Relaxed crystal structures

LiMnTiO4 (P3121), relaxed in r2SCAN+U:
{"group": "P3_121", "cell": {"a": 5.922, "c": 14.663}, "sites": [["Li", "6c", 0.6461, 0.6698, 0.3722], ["Ti", "3a", 0.2994, 0, "1/3"], ["Ti", "3b", 0.8368, 0, "5/6"], ["Mn", "6c", 0.1573, 0.658, 0.5005], ["O", "6c", 0.6578, 0.6703, 0.2331], ["O", "6c", 0.8524, 0.5503, 0.0814], ["O", "6c", 0.8519, 0.9877, 0.084], ["O", "6c", 0.3882, 0.5371, 0.0864]]}

Li2Mn3Rh2O10 (I41), relaxed in r2SCAN+U:
{"group": "I4_1", "cell": {"a": 13.088, "c": 8.263}, "sites": [["Li", "8b", 0.8006, 0.5984, 0.4993], ["Li", "8b", 0.6006, 0.1964, 0.5], ["Rh", "8b", 0.0514, 0.1041, 0.8763], ["Rh", "8b", 0.6434, 0.3025, 0.877], ["Mn", "8b", 0.8463, 0.6974, 0.8721], ["Mn", "8b", 0.4523, 0.9012, 0.8787], ["Mn", "8b", 0.2565, 0.497, 0.875], ["O", "8b", 0.042, 0.0883, 0.1217], ["O", "8b", 0.8388, 0.6967, 0.1025], ["O", "8b", 0.6351, 0.2858, 0.1219], ["O", "8b", 0.453, 0.891, 0.1078], ["O", "8b", 0.256, 0.485, 0.1081], ["O", "8b", 0.0915, 0.9548, 0.8965], ["O", "8b", 0.879, 0.5589, 0.8828], ["O", "8b", 0.6827, 0.1511, 0.8831], ["O", "8b", 0.4993, 0.7624, 0.8925], ["O", "8b", 0.2927, 0.3518, 0.8887]]}
